Relaxed structures from a DFT study of these cases, among others:
- a parallel bilayer of CdI2-type CaCl2 on InSe in AbbA BcA stacking; sites lettered from the bottom, anions in capitals, strained to a common lattice
- a parallel bilayer of CdI2-type CaCl2 on InSe in AbbA CaB stacking; sites lettered from the bottom, anions in capitals, strained to a common lattice
- a parallel bilayer of CdI2-type CaCl2 on InSe midway between AbbA BcA and AbbA CaB stacking; sites lettered from the bottom, anions in capitals, strained to a common lattice
- a parallel bilayer of CdI2-type CaCl2 on InSe in AbbA AbC stacking; sites lettered from the bottom, anions in capitals, strained to a common lattice
- a parallel bilayer of CdI2-type CaCl2 on InSe sliding from AbbA BcA to AbbA CaB stacking; sites lettered from the bottom, anions in capitals, strained to a common lattice
- a parallel bilayer of CdI2-type CaCl2 on InSe with its upper layer shifted 1/6 of the cell's long diagonal from AbbA AbC stacking; sites lettered from the bottom, anions in capitals, strained to a common lattice
- a parallel bilayer of CdI2-type CaCl2 on InSe with its upper layer shifted 5/12 of the cell's long diagonal from AbbA AbC stacking; sites lettered from the bottom, anions in capitals, strained to a common lattice
- a parallel bilayer of CdI2-type CaCl2 on InSe with its upper layer shifted 7/12 of the cell's long diagonal from AbbA AbC stacking; sites lettered from the bottom, anions in capitals, strained to a common lattice

They can include metastable forms, forms that only their symmetry keeps from distorting, and reference structures, such as a clean host or a free molecule. Many lattices were held, and may come from another functional.

A free-standing sheet (1 Ca and 2 Cl atoms), relaxed in r2SCAN+rVV10 with the lattice free:
3
Lattice="3.5289 -2.0374 0 3.5289 2.0374 0 0 0 17" pbc="T T F"
Cl 0 0 7.087
Ca 2.353 0 8.5
Cl 4.705 0 9.913

A free-standing sheet (1 Ca and 2 Cl atoms), relaxed in r2SCAN+rVV10:
3
Lattice="3.5042 -2.0374 0 3.5042 2.0374 0 0 0 17" pbc="T T F"
Cl 7.005 0 7.079
Ca 2.336 0 8.5
Cl 4.676 0 9.921

A free-standing sheet (1 Ca and 2 Cl atoms), relaxed in r2SCAN+rVV10:
3
Lattice="3.5536 -2.0374 0 3.5536 2.0374 0 0 0 17" pbc="T T F"
Cl 0.003 0 7.094
Ca 2.369 0 8.5
Cl 4.735 0 9.906

A free-standing sheet (2 In and 2 Se atoms), relaxed in r2SCAN+rVV10:
4
Lattice="3.4865 -2.0129 0 3.4865 2.0129 0 0 0 20" pbc="T T F"
Se 0 0 7.337
In 2.324 0 8.606
In 2.324 0 11.394
Se 0 0 12.663

A free-standing sheet (1 Ca and 2 Cl atoms), relaxed in r2SCAN+rVV10:
3
Lattice="3.4865 -2.0129 0 3.4865 2.0129 0 0 0 17" pbc="T T F"
Cl 0 0 7.062
Ca 2.324 0 8.5
Cl 4.649 0 9.938

A free-standing sheet (1 Ca, 2 Cl, 2 In and 2 Se atoms), relaxed in r2SCAN+rVV10:
7
Lattice="3.4865 -2.0129 0 3.4865 2.0129 0 0 0 26" pbc="T T F"
Se 0 0 6.999
In 2.324 0 8.268
In 2.324 0 11.057
Se 0 0 12.327
Cl 0 0 16.147
Ca 2.324 0 17.584
Cl 4.649 0 19.021

A free-standing sheet (1 Ca, 2 Cl, 2 In and 2 Se atoms), relaxed in r2SCAN+rVV10 with the layers' lateral shift held:
7
Lattice="3.4865 -2.0129 0 3.4865 2.0129 0 0 0 26" pbc="T T F"
Se 0.019 0 7.137
In 2.343 0 8.406
In 2.308 0 11.195
Se 6.953 0 12.464
Cl 1.169 0 15.996
Ca 3.485 0 17.431
Cl 5.806 0 18.869

A free-standing sheet (1 Ca, 2 Cl, 2 In and 2 Se atoms), relaxed in r2SCAN+rVV10:
7
Lattice="3.4865 -2.0129 0 3.4865 2.0129 0 0 0 26" pbc="T T F"
Se 0 0 7.368
In 2.324 0 8.636
In 2.324 0 11.425
Se 0 0 12.692
Cl 2.324 0 15.797
Ca 4.649 0 17.232
Cl 0 0 18.669

A free-standing sheet (1 Ca, 2 Cl, 2 In and 2 Se atoms), relaxed in r2SCAN+rVV10 with the layers' lateral shift held:
7
Lattice="3.4865 -2.0129 0 3.4865 2.0129 0 0 0 26" pbc="T T F"
Se 6.963 0 7.325
In 2.314 0 8.594
In 2.334 0 11.382
Se 0.01 0 12.649
Cl 2.902 0 15.825
Ca 5.231 0 17.26
Cl 0.584 0 18.697

A free-standing sheet (1 Ca, 2 Cl, 2 In and 2 Se atoms), relaxed in r2SCAN+rVV10 with the layers' lateral shift held:
7
Lattice="3.4865 -2.0129 0 3.4865 2.0129 0 0 0 26" pbc="T T F"
Se 6.971 0 7.297
In 2.322 0 8.566
In 2.328 0 11.355
Se 0 0 12.622
Cl 3.486 0 15.853
Ca 5.811 0 17.287
Cl 1.162 0 18.725

A free-standing sheet (1 Ca, 2 Cl, 2 In and 2 Se atoms), relaxed in r2SCAN+rVV10 with the layers' lateral shift held:
7
Lattice="3.4865 -2.0129 0 3.4865 2.0129 0 0 0 26" pbc="T T F"
Se 0.008 0 7.338
In 2.333 0 8.606
In 2.318 0 11.395
Se 6.962 0 12.661
Cl 4.071 0 15.81
Ca 6.391 0 17.242
Cl 1.741 0 18.68

A free-standing sheet (1 Ca, 2 Cl, 2 In and 2 Se atoms), relaxed in r2SCAN+rVV10:
7
Lattice="3.4865 -2.0129 0 3.4865 2.0129 0 0 0 26" pbc="T T F"
Se 0 0 7.391
In 2.324 0 8.66
In 2.324 0 11.448
Se 0 0 12.713
Cl 4.649 0 15.769
Ca 0 0 17.2
Cl 2.324 0 18.638

A free-standing sheet (1 Ca, 2 Cl, 2 In and 2 Se atoms), relaxed in r2SCAN+rVV10 with the layers' lateral shift held:
7
Lattice="3.4865 -2.0129 0 3.4865 2.0129 0 0 0 26" pbc="T T F"
Se 6.956 0 7.138
In 2.307 0 8.407
In 2.339 0 11.195
Se 0.019 0 12.464
Cl 5.805 0 15.995
Ca 1.164 0 17.431
Cl 3.491 0 18.868

A free-standing sheet (1 Ca and 2 Cl atoms), relaxed in rev-vdW-DF2 with the lattice free:
3
Lattice="3.5297 -2.0379 0 3.5297 2.0379 0 0 0 17" pbc="T T F"
Cl 0 0 7.085
Ca 2.353 0 8.5
Cl 4.706 0 9.915

A free-standing sheet (1 Ca and 2 Cl atoms), relaxed in rev-vdW-DF2:
3
Lattice="3.5544 -2.0379 0 3.5544 2.0379 0 0 0 17" pbc="T T F"
Cl 0.003 0 7.092
Ca 2.37 0 8.5
Cl 4.736 0 9.908

A free-standing sheet (2 In and 2 Se atoms), relaxed in rev-vdW-DF2:
4
Lattice="3.5056 -2.0239 0 3.5056 2.0239 0 0 0 20" pbc="T T F"
Se 0 0 7.306
In 2.337 0 8.598
In 2.337 0 11.402
Se 0 0 12.694

A free-standing sheet (1 Ca and 2 Cl atoms), relaxed in rev-vdW-DF2:
3
Lattice="3.5056 -2.0239 0 3.5056 2.0239 0 0 0 17" pbc="T T F"
Cl 0 0 7.071
Ca 2.337 0 8.5
Cl 4.674 0 9.929

A free-standing sheet (1 Ca, 2 Cl, 2 In and 2 Se atoms), relaxed in rev-vdW-DF2:
7
Lattice="3.5056 -2.0239 0 3.5056 2.0239 0 0 0 26" pbc="T T F"
Se 0 0 6.997
In 2.337 0 8.289
In 2.337 0 11.093
Se 0 0 12.387
Cl 0 0 16.16
Ca 2.337 0 17.589
Cl 4.674 0 19.017

A free-standing sheet (1 Ca, 2 Cl, 2 In and 2 Se atoms), relaxed in rev-vdW-DF2 with the layers' lateral shift held:
7
Lattice="3.5056 -2.0239 0 3.5056 2.0239 0 0 0 26" pbc="T T F"
Se 0.02 0 7.132
In 2.357 0 8.425
In 2.319 0 11.228
Se 6.989 0 12.521
Cl 1.175 0 16.013
Ca 3.504 0 17.44
Cl 5.838 0 18.869

A free-standing sheet (1 Ca, 2 Cl, 2 In and 2 Se atoms), relaxed in rev-vdW-DF2:
7
Lattice="3.5056 -2.0239 0 3.5056 2.0239 0 0 0 26" pbc="T T F"
Se 0 0 7.357
In 2.337 0 8.649
In 2.337 0 11.452
Se 0 0 12.744
Cl 2.337 0 15.824
Ca 4.674 0 17.25
Cl 0 0 18.678

A free-standing sheet (1 Ca, 2 Cl, 2 In and 2 Se atoms), relaxed in rev-vdW-DF2 with the layers' lateral shift held:
7
Lattice="3.5056 -2.0239 0 3.5056 2.0239 0 0 0 26" pbc="T T F"
Se 7 0 7.314
In 2.326 0 8.606
In 2.348 0 11.409
Se 0.011 0 12.701
Cl 2.917 0 15.852
Ca 5.26 0 17.278
Cl 0.587 0 18.706

A free-standing sheet (1 Ca, 2 Cl, 2 In and 2 Se atoms), relaxed in rev-vdW-DF2 with the layers' lateral shift held:
7
Lattice="3.5056 -2.0239 0 3.5056 2.0239 0 0 0 26" pbc="T T F"
Se 7.01 0 7.292
In 2.336 0 8.584
In 2.34 0 11.388
Se 7.01 0 12.68
Cl 3.505 0 15.871
Ca 5.843 0 17.297
Cl 1.168 0 18.725

A free-standing sheet (1 Ca, 2 Cl, 2 In and 2 Se atoms), relaxed in rev-vdW-DF2 with the layers' lateral shift held:
7
Lattice="3.5056 -2.0239 0 3.5056 2.0239 0 0 0 26" pbc="T T F"
Se 0.009 0 7.332
In 2.346 0 8.624
In 2.331 0 11.427
Se 6.999 0 12.718
Cl 4.094 0 15.829
Ca 6.426 0 17.254
Cl 1.75 0 18.682

A free-standing sheet (1 Ca, 2 Cl, 2 In and 2 Se atoms), relaxed in rev-vdW-DF2:
7
Lattice="3.5056 -2.0239 0 3.5056 2.0239 0 0 0 26" pbc="T T F"
Se 0 0 7.387
In 2.337 0 8.679
In 2.337 0 11.482
Se 0 0 12.772
Cl 4.674 0 15.786
Ca 0 0 17.209
Cl 2.337 0 18.637

A free-standing sheet (1 Ca, 2 Cl, 2 In and 2 Se atoms), relaxed in rev-vdW-DF2 with the layers' lateral shift held:
7
Lattice="3.5056 -2.0239 0 3.5056 2.0239 0 0 0 26" pbc="T T F"
Se 6.992 0 7.135
In 2.318 0 8.427
In 2.354 0 11.23
Se 0.022 0 12.523
Cl 5.836 0 16.01
Ca 1.17 0 17.437
Cl 3.51 0 18.866

A free-standing sheet (1 Ca and 2 Cl atoms), relaxed in optB86b-vdW with the lattice free:
3
Lattice="3.5212 -2.033 0 3.5212 2.033 0 0 0 17" pbc="T T F"
Cl 0 0 7.081
Ca 2.347 0 8.5
Cl 4.695 0 9.919

A free-standing sheet (1 Ca and 2 Cl atoms), relaxed in optB86b-vdW:
3
Lattice="3.5458 -2.033 0 3.5458 2.033 0 0 0 17" pbc="T T F"
Cl 0.003 0 7.089
Ca 2.364 0 8.5
Cl 4.724 0 9.911

A free-standing sheet (2 In and 2 Se atoms), relaxed in optB86b-vdW:
4
Lattice="3.4952 -2.018 0 3.4952 2.018 0 0 0 20" pbc="T T F"
Se 0 0 7.304
In 2.33 0 8.601
In 2.33 0 11.399
Se 0 0 12.696

A free-standing sheet (1 Ca and 2 Cl atoms), relaxed in optB86b-vdW:
3
Lattice="3.4952 -2.018 0 3.4952 2.018 0 0 0 17" pbc="T T F"
Cl 0 0 7.067
Ca 2.33 0 8.5
Cl 4.66 0 9.933

A free-standing sheet (1 Ca, 2 Cl, 2 In and 2 Se atoms), relaxed in optB86b-vdW:
7
Lattice="3.4952 -2.018 0 3.4952 2.018 0 0 0 26" pbc="T T F"
Se 0 0 7.001
In 2.33 0 8.298
In 2.33 0 11.095
Se 0 0 12.395
Cl 0 0 16.144
Ca 2.33 0 17.577
Cl 4.66 0 19.01

A free-standing sheet (1 Ca, 2 Cl, 2 In and 2 Se atoms), relaxed in optB86b-vdW with the layers' lateral shift held:
7
Lattice="3.4952 -2.018 0 3.4952 2.018 0 0 0 26" pbc="T T F"
Se 0.023 0 7.133
In 2.353 0 8.43
In 2.31 0 11.228
Se 6.965 0 12.526
Cl 1.172 0 16
Ca 3.493 0 17.432
Cl 5.82 0 18.865

A free-standing sheet (1 Ca, 2 Cl, 2 In and 2 Se atoms), relaxed in optB86b-vdW:
7
Lattice="3.4952 -2.018 0 3.4952 2.018 0 0 0 26" pbc="T T F"
Se 0 0 7.353
In 2.33 0 8.65
In 2.33 0 11.448
Se 0 0 12.744
Cl 2.33 0 15.815
Ca 4.66 0 17.246
Cl 0 0 18.679

A free-standing sheet (1 Ca, 2 Cl, 2 In and 2 Se atoms), relaxed in optB86b-vdW with the layers' lateral shift held:
7
Lattice="3.4952 -2.018 0 3.4952 2.018 0 0 0 26" pbc="T T F"
Se 6.978 0 7.311
In 2.318 0 8.608
In 2.342 0 11.405
Se 0.012 0 12.702
Cl 2.908 0 15.843
Ca 5.244 0 17.274
Cl 0.585 0 18.707

A free-standing sheet (1 Ca, 2 Cl, 2 In and 2 Se atoms), relaxed in optB86b-vdW with the layers' lateral shift held:
7
Lattice="3.4952 -2.018 0 3.4952 2.018 0 0 0 26" pbc="T T F"
Se 6.989 0 7.29
In 2.329 0 8.587
In 2.333 0 11.385
Se -0.001 0 12.681
Cl 3.495 0 15.862
Ca 5.826 0 17.292
Cl 1.165 0 18.725

A free-standing sheet (1 Ca, 2 Cl, 2 In and 2 Se atoms), relaxed in optB86b-vdW with the layers' lateral shift held:
7
Lattice="3.4952 -2.018 0 3.4952 2.018 0 0 0 26" pbc="T T F"
Se 0.01 0 7.328
In 2.34 0 8.625
In 2.323 0 11.422
Se 6.978 0 12.718
Cl 4.082 0 15.822
Ca 6.407 0 17.251
Cl 1.745 0 18.684

A free-standing sheet (1 Ca, 2 Cl, 2 In and 2 Se atoms), relaxed in optB86b-vdW:
7
Lattice="3.4952 -2.018 0 3.4952 2.018 0 0 0 26" pbc="T T F"
Se 0 0 7.383
In 2.33 0 8.68
In 2.33 0 11.477
Se 0 0 12.771
Cl 4.66 0 15.78
Ca 0 0 17.207
Cl 2.33 0 18.64

A free-standing sheet (1 Ca, 2 Cl, 2 In and 2 Se atoms), relaxed in optB86b-vdW with the layers' lateral shift held:
7
Lattice="3.4952 -2.018 0 3.4952 2.018 0 0 0 26" pbc="T T F"
Se 6.969 0 7.136
In 2.308 0 8.433
In 2.349 0 11.23
Se 0.025 0 12.528
Cl 5.818 0 15.996
Ca 1.167 0 17.429
Cl 3.5 0 18.862

A free-standing sheet (1 Ca and 2 Cl atoms), relaxed in LDA with the lattice free:
3
Lattice="3.4518 -1.9929 0 3.4518 1.9929 0 0 0 17" pbc="T T F"
Cl 0 0 7.108
Ca 2.301 0 8.5
Cl 4.602 0 9.892

A free-standing sheet (1 Ca and 2 Cl atoms), relaxed in LDA:
3
Lattice="3.476 -1.9929 0 3.476 1.9929 0 0 0 17" pbc="T T F"
Cl 0.004 0 7.116
Ca 2.317 0 8.5
Cl 4.631 0 9.884

A free-standing sheet (2 In and 2 Se atoms), relaxed in LDA:
4
Lattice="3.4309 -1.9808 0 3.4309 1.9808 0 0 0 20" pbc="T T F"
Se 0 0 7.353
In 2.287 0 8.629
In 2.287 0 11.371
Se 0 0 12.647

A free-standing sheet (1 Ca and 2 Cl atoms), relaxed in LDA:
3
Lattice="3.4309 -1.9808 0 3.4309 1.9808 0 0 0 17" pbc="T T F"
Cl 0 0 7.095
Ca 2.287 0 8.5
Cl 4.574 0 9.905

A free-standing sheet (1 Ca, 2 Cl, 2 In and 2 Se atoms), relaxed in LDA:
7
Lattice="3.4309 -1.9808 0 3.4309 1.9808 0 0 0 26" pbc="T T F"
Se 0 0 7.117
In 2.287 0 8.393
In 2.287 0 11.134
Se 0 0 12.413
Cl 0 0 16.071
Ca 2.287 0 17.477
Cl 4.574 0 18.881

A free-standing sheet (1 Ca, 2 Cl, 2 In and 2 Se atoms), relaxed in LDA with the layers' lateral shift held:
7
Lattice="3.4309 -1.9808 0 3.4309 1.9808 0 0 0 26" pbc="T T F"
Se 0.013 0 7.245
In 2.3 0 8.521
In 2.275 0 11.263
Se 6.848 0 12.542
Cl 1.148 0 15.93
Ca 3.43 0 17.335
Cl 5.715 0 18.74

A free-standing sheet (1 Ca, 2 Cl, 2 In and 2 Se atoms), relaxed in LDA:
7
Lattice="3.4309 -1.9808 0 3.4309 1.9808 0 0 0 26" pbc="T T F"
Se 0 0 7.483
In 2.287 0 8.759
In 2.287 0 11.501
Se 0 0 12.779
Cl 2.287 0 15.716
Ca 4.574 0 17.121
Cl 0 0 18.526

A free-standing sheet (1 Ca, 2 Cl, 2 In and 2 Se atoms), relaxed in LDA with the layers' lateral shift held:
7
Lattice="3.4309 -1.9808 0 3.4309 1.9808 0 0 0 26" pbc="T T F"
Se 6.851 0 7.441
In 2.276 0 8.718
In 2.298 0 11.459
Se 0.011 0 12.737
Cl 2.856 0 15.744
Ca 5.147 0 17.149
Cl 0.574 0 18.554

A free-standing sheet (1 Ca, 2 Cl, 2 In and 2 Se atoms), relaxed in LDA with the layers' lateral shift held:
7
Lattice="3.4309 -1.9808 0 3.4309 1.9808 0 0 0 26" pbc="T T F"
Se 6.86 0 7.416
In 2.285 0 8.692
In 2.291 0 11.434
Se 0 0 12.711
Cl 3.431 0 15.77
Ca 5.718 0 17.174
Cl 1.144 0 18.579

A free-standing sheet (1 Ca, 2 Cl, 2 In and 2 Se atoms), relaxed in LDA with the layers' lateral shift held:
7
Lattice="3.4309 -1.9808 0 3.4309 1.9808 0 0 0 26" pbc="T T F"
Se 0.01 0 7.462
In 2.297 0 8.738
In 2.28 0 11.479
Se 6.849 0 12.756
Cl 4.006 0 15.719
Ca 6.289 0 17.122
Cl 1.713 0 18.527

A free-standing sheet (1 Ca, 2 Cl, 2 In and 2 Se atoms), relaxed in LDA:
7
Lattice="3.4309 -1.9808 0 3.4309 1.9808 0 0 0 26" pbc="T T F"
Se 0 0 7.527
In 2.287 0 8.803
In 2.287 0 11.544
Se 0 0 12.819
Cl 4.574 0 15.662
Ca 0 0 17.062
Cl 2.287 0 18.467

A free-standing sheet (1 Ca, 2 Cl, 2 In and 2 Se atoms), relaxed in LDA with the layers' lateral shift held:
7
Lattice="3.4309 -1.9808 0 3.4309 1.9808 0 0 0 26" pbc="T T F"
Se 6.85 0 7.248
In 2.276 0 8.524
In 2.297 0 11.265
Se 0.014 0 12.544
Cl 5.714 0 15.927
Ca 1.145 0 17.332
Cl 3.434 0 18.737

A free-standing sheet (1 Ca, 2 Cl, 2 In and 2 Se atoms), relaxed in r2SCAN+rVV10 with the layers' lateral shift held:
7
Lattice="3.4865 -2.0129 0 3.4865 2.0129 0 0 0 26" pbc="T T F"
Se 3.485 1.991 7.233
In 2.323 -0.022 8.501
In 2.327 0.02 11.29
Se 3.487 -1.988 12.558
Cl 3.486 0.495 15.913
Ca 5.811 0.505 17.348
Cl 1.162 0.509 18.785
